Relaxed crystal structures

Rb3VO3Se (R3c), relaxed in r2SCAN+rVV10:
{"group": "R3c", "cell": {"a": 9.903, "c": 13.873}, "sites": [["Rb", "18b", 0.0029, 0.3139, 0], ["V", "6a", 0, 0, 0.2875], ["O", "18b", 0.008, 0.1662, 0.8244], ["Se", "6a", 0, 0, 0.115]]}

Rb2V2O5 (C2/m), relaxed in r2SCAN+rVV10:
{"group": "C2/m", "cell": {"a": 10.84, "b": 3.842, "c": 6.903, "beta": 101.46}, "sites": [["Rb", "4i", 0.4052, 0, 0.1649], ["V", "4i", 0.1489, 0, 0.4043], ["O", "2c", 0, 0, 0.5], ["O", "4i", 0.1286, 0, 0.1589], ["O", "4i", 0.322, 0, 0.5329]]}

RbVO3 (P4mm), relaxed in r2SCAN+rVV10:
{"group": "P4mm", "cell": {"a": 3.604, "c": 5.502}, "sites": [["Rb", "1a", 0, 0, 0.59], ["V", "1b", 0.5, 0.5, 0.0814], ["O", "1b", 0.5, 0.5, 0.3781], ["O", "2c", 0.5, 0, -0.0035]]}

RbVSe2 (Fddd), relaxed in r2SCAN+rVV10:
{"group": "Fddd", "origin": 2, "cell": {"a": 5.936, "b": 13.487, "c": 24.208}, "sites": [["Rb", "16g", 0.125, 0.125, 0.4477], ["V", "8a", 0.125, 0.125, 0.125], ["V", "8b", 0.625, 0.125, 0.125], ["Se", "32h", 0.8711, 0.2244, 0.179]]}

RbVSe2 (Fddd), no spin, relaxed in r2SCAN+rVV10:
{"group": "Fddd", "origin": 2, "cell": {"a": 5.692, "b": 13.545, "c": 24.464}, "sites": [["Rb", "16g", 0.125, 0.125, 0.4487], ["V", "8a", 0.125, 0.125, 0.125], ["V", "8b", 0.625, 0.125, 0.125], ["Se", "32h", 0.8741, 0.2243, 0.1789]]}

RbVSe2 (Fddd), relaxed in PBEsol:
{"group": "Fddd", "origin": 2, "cell": {"a": 5.686, "b": 13.458, "c": 24.403}, "sites": [["Rb", "16g", 0.125, 0.125, 0.4485], ["V", "8a", 0.125, 0.125, 0.125], ["V", "8b", 0.625, 0.125, 0.125], ["Se", "32h", 0.8749, 0.2242, 0.1787]]}

RbVS2 (C2/c), relaxed in r2SCAN+rVV10:
{"group": "C2/c", "cell": {"a": 13.08, "b": 5.702, "c": 13.337, "beta": 118.88}, "sites": [["Rb", "8f", 0.1818, 0.1128, 0.1025], ["V", "4e", 0, 0.3601, 0.25], ["V", "4e", 0, 0.8741, 0.25], ["S", "8f", 0.0366, 0.3787, 0.6429], ["S", "8f", 0.1524, 0.1137, 0.3507]]}

Rb2V2O3S2 (C2/m), relaxed in r2SCAN+rVV10:
{"group": "C2/m", "cell": {"a": 11.235, "b": 3.83, "c": 8.057, "beta": 97.93}, "sites": [["Rb", "4i", 0.4127, 0, 0.1925], ["V", "4i", 0.1504, 0, 0.4319], ["O", "2c", 0, 0, 0.5], ["S", "4i", 0.1346, 0, 0.1629], ["O", "4i", 0.3182, 0, 0.5174]]}

RbVO2F (Pmm2), relaxed in r2SCAN+rVV10:
{"group": "Pmm2", "cell": {"a": 3.358, "b": 4.038, "c": 5.52}, "sites": [["Rb", "1a", 0, 0, 0.593], ["V", "1d", 0.5, 0.5, 0.0953], ["O", "1d", 0.5, 0.5, 0.3921], ["O", "1b", 0, 0.5, -0.0504], ["F", "1c", 0.5, 0, 0.058]]}

Rb2NiVS4 (Fddd), relaxed in r2SCAN+rVV10:
{"group": "Fddd", "origin": 2, "cell": {"a": 5.386, "b": 13.013, "c": 23.397}, "sites": [["Rb", "16g", 0.125, 0.125, 0.4473], ["Ni", "8a", 0.125, 0.125, 0.125], ["V", "8b", 0.625, 0.125, 0.125], ["S", "32h", 0.8653, 0.2181, 0.1785]]}

Rb2CoVS4 (Fddd), relaxed in r2SCAN+rVV10:
{"group": "Fddd", "origin": 2, "cell": {"a": 5.413, "b": 13.117, "c": 23.347}, "sites": [["Rb", "16g", 0.125, 0.125, 0.4476], ["Co", "8a", 0.125, 0.125, 0.125], ["V", "8b", 0.625, 0.125, 0.125], ["S", "32h", 0.868, 0.2194, 0.1776]]}

Rb2CuVS4 (F222), relaxed in r2SCAN+rVV10:
{"group": "F222", "cell": {"a": 5.394, "b": 13.21, "c": 23.223}, "sites": [["Rb", "8g", 0, 0, 0.323], ["Rb", "8h", 0.25, 0.25, 0.4283], ["V", "4a", 0, 0, 0], ["Cu", "4b", 0, 0, 0.5], ["V", "4c", 0.25, 0.25, 0.25], ["Cu", "4d", 0.25, 0.25, 0.75], ["S", "16k", 0.7666, 0.0952, 0.0533], ["S", "16k", 0.0175, 0.6548, 0.6967]]}
